Relaxed structures: MgCr2Te4

One point defect at a time was put into MgCr2Te4: Cr vacancy; Mg-on-Cr antisite; Cu interstitial. The perfect cell has 28 atoms. Its lattice was held, and the atoms relaxed.

MgCr2Te4 (Fd-3m), spin-polarized, relaxed in r2SCAN:
{"group": "Fd-3m", "origin": 2, "cell": {"a": 11.63}, "sites": [["Cr", "16c", 0, 0, 0], ["Mg", "8b", 0.125, 0.125, 0.625], ["Te", "32e", 0.0127, 0.0127, 0.2373]]}

MgCr2Te4 (Fd-3m), spin-polarized, relaxed in PBEsol:
{"group": "Fd-3m", "origin": 2, "cell": {"a": 11.468}, "sites": [["Cr", "16c", 0, 0, 0], ["Mg", "8b", 0.125, 0.125, 0.625], ["Te", "32e", 0.0139, 0.0139, 0.2361]]}

A neutral Cr vacancy in MgCr2Te4 (Fd-3m), 28-atom cell, spin-polarized, relaxed in r2SCAN:
{"group": "P2/m", "cell": {"a": 8.223, "b": 8.223, "c": 11.63, "beta": 90.0}, "sites": [["Cr", "1a", 0, 0, 0], ["Cr", "1f", 0, 0.5, 0.5], ["Cr", "1h", 0.5, 0.5, 0.5], ["Cr", "4o", 0.2503, 0.2481, 0.249], ["Mg", "2m", 0.257, 0, 0.6229], ["Mg", "2n", 0.2448, 0.5, 0.876], ["Te", "2m", 0.0223, 0, 0.2384], ["Te", "2m", 0.4695, 0, 0.2423], ["Te", "2n", 0.0263, 0.5, 0.2648], ["Te", "2n", 0.4751, 0.5, 0.2611], ["Te", "4o", 0.2359, 0.2304, 0.0166], ["Te", "4o", 0.25, 0.2766, 0.4873]]}

A neutral Cr vacancy in MgCr2Te4 (Fd-3m), 28-atom cell, spin-polarized, relaxed in PBEsol:
{"group": "P2/m", "cell": {"a": 8.109, "b": 8.109, "c": 11.469, "beta": 90.0}, "sites": [["Cr", "1a", 0, 0, 0], ["Cr", "1f", 0, 0.5, 0.5], ["Cr", "1h", 0.5, 0.5, 0.5], ["Cr", "4o", 0.2546, 0.2473, 0.2473], ["Mg", "2m", 0.2523, 0, 0.6213], ["Mg", "2n", 0.2396, 0.5, 0.8793], ["Te", "2m", 0.0274, 0, 0.2363], ["Te", "2m", 0.4693, 0, 0.2447], ["Te", "2n", 0.0325, 0.5, 0.2652], ["Te", "2n", 0.4764, 0.5, 0.2619], ["Te", "4o", 0.2435, 0.2236, 0.0168], ["Te", "4o", 0.2495, 0.2793, 0.485]]}

A neutral Mg-on-Cr antisite in MgCr2Te4 (Fd-3m), 28-atom cell, spin-polarized, relaxed in r2SCAN:
{"group": "P2/m", "cell": {"a": 8.223, "b": 8.223, "c": 11.63, "beta": 90.0}, "sites": [["Cr", "1a", 0, 0, 0], ["Cr", "1f", 0, 0.5, 0.5], ["Cr", "1h", 0.5, 0.5, 0.5], ["Cr", "4o", 0.2476, 0.2509, 0.2517], ["Mg", "1d", 0.5, 0, 0], ["Mg", "2m", 0.2526, 0, 0.6222], ["Mg", "2n", 0.2461, 0.5, 0.8762], ["Te", "2m", 0.0225, 0, 0.2381], ["Te", "2m", 0.47, 0, 0.2494], ["Te", "2n", 0.0241, 0.5, 0.265], ["Te", "2n", 0.4746, 0.5, 0.2623], ["Te", "4o", 0.2399, 0.2328, 0.0156], ["Te", "4o", 0.2487, 0.2773, 0.488]]}

A neutral Mg-on-Cr antisite in MgCr2Te4 (Fd-3m), 28-atom cell, spin-polarized, relaxed in PBEsol:
{"group": "P2/m", "cell": {"a": 8.109, "b": 8.109, "c": 11.469, "beta": 90.0}, "sites": [["Cr", "1a", 0, 0, 0], ["Cr", "1f", 0, 0.5, 0.5], ["Cr", "1h", 0.5, 0.5, 0.5], ["Cr", "4o", 0.247, 0.2508, 0.2519], ["Mg", "1d", 0.5, 0, 0], ["Mg", "2m", 0.2518, 0, 0.6216], ["Mg", "2n", 0.2472, 0.5, 0.875], ["Te", "2m", 0.0246, 0, 0.2367], ["Te", "2m", 0.4661, 0, 0.2513], ["Te", "2n", 0.026, 0.5, 0.2665], ["Te", "2n", 0.4712, 0.5, 0.2637], ["Te", "4o", 0.2371, 0.2324, 0.0174], ["Te", "4o", 0.2485, 0.28, 0.4869]]}

A neutral Cu interstitial in MgCr2Te4 (Fd-3m), 28-atom cell, spin-polarized, relaxed in r2SCAN:
{"group": "C2", "cell": {"a": 11.63, "b": 11.63, "c": 11.63, "beta": 90.0}, "sites": [["Cr", "4c", 0.1228, 0.3777, 0.8764], ["Cr", "4c", 0.1234, 0.8801, 0.3774], ["Cr", "4c", 0.1254, 0.131, 0.6242], ["Cr", "4c", 0.1268, 0.6266, 0.1288], ["Cu", "2a", 0, 0.7731, 0], ["Mg", "2a", 0, 0.0144, 0], ["Mg", "2b", 0, 0.5035, 0.5], ["Mg", "4c", 0.2483, 0.2561, 0.2539], ["Te", "4c", 0.1114, 0.1175, 0.3879], ["Te", "4c", 0.1128, 0.8939, 0.6135], ["Te", "4c", 0.1134, 0.3912, 0.1134], ["Te", "4c", 0.116, 0.6172, 0.8835], ["Te", "4c", 0.1373, 0.643, 0.3648], ["Te", "4c", 0.1383, 0.8751, 0.1383], ["Te", "4c", 0.1385, 0.1427, 0.8608], ["Te", "4c", 0.1388, 0.3684, 0.6383]]}

A neutral Cu interstitial in MgCr2Te4 (Fd-3m), 28-atom cell, spin-polarized, relaxed in PBEsol:
{"group": "C2", "cell": {"a": 11.468, "b": 11.468, "c": 11.469, "beta": 90.0}, "sites": [["Cr", "4c", 0.1227, 0.3772, 0.8765], ["Cr", "4c", 0.1233, 0.8799, 0.3775], ["Cr", "4c", 0.1256, 0.628, 0.1274], ["Cr", "4c", 0.1258, 0.1308, 0.6243], ["Cu", "2a", 0, 0.7742, 0], ["Mg", "2a", 0, 0.0147, 0], ["Mg", "2b", 0, 0.5034, 0.5], ["Mg", "4c", 0.248, 0.2561, 0.2536], ["Te", "4c", 0.1101, 0.1162, 0.3891], ["Te", "4c", 0.1116, 0.8949, 0.6124], ["Te", "4c", 0.1122, 0.3931, 0.1121], ["Te", "4c", 0.1156, 0.6145, 0.8842], ["Te", "4c", 0.138, 0.6441, 0.3627], ["Te", "4c", 0.1402, 0.367, 0.6395], ["Te", "4c", 0.1403, 0.8745, 0.1404], ["Te", "4c", 0.1405, 0.1435, 0.8597]]}
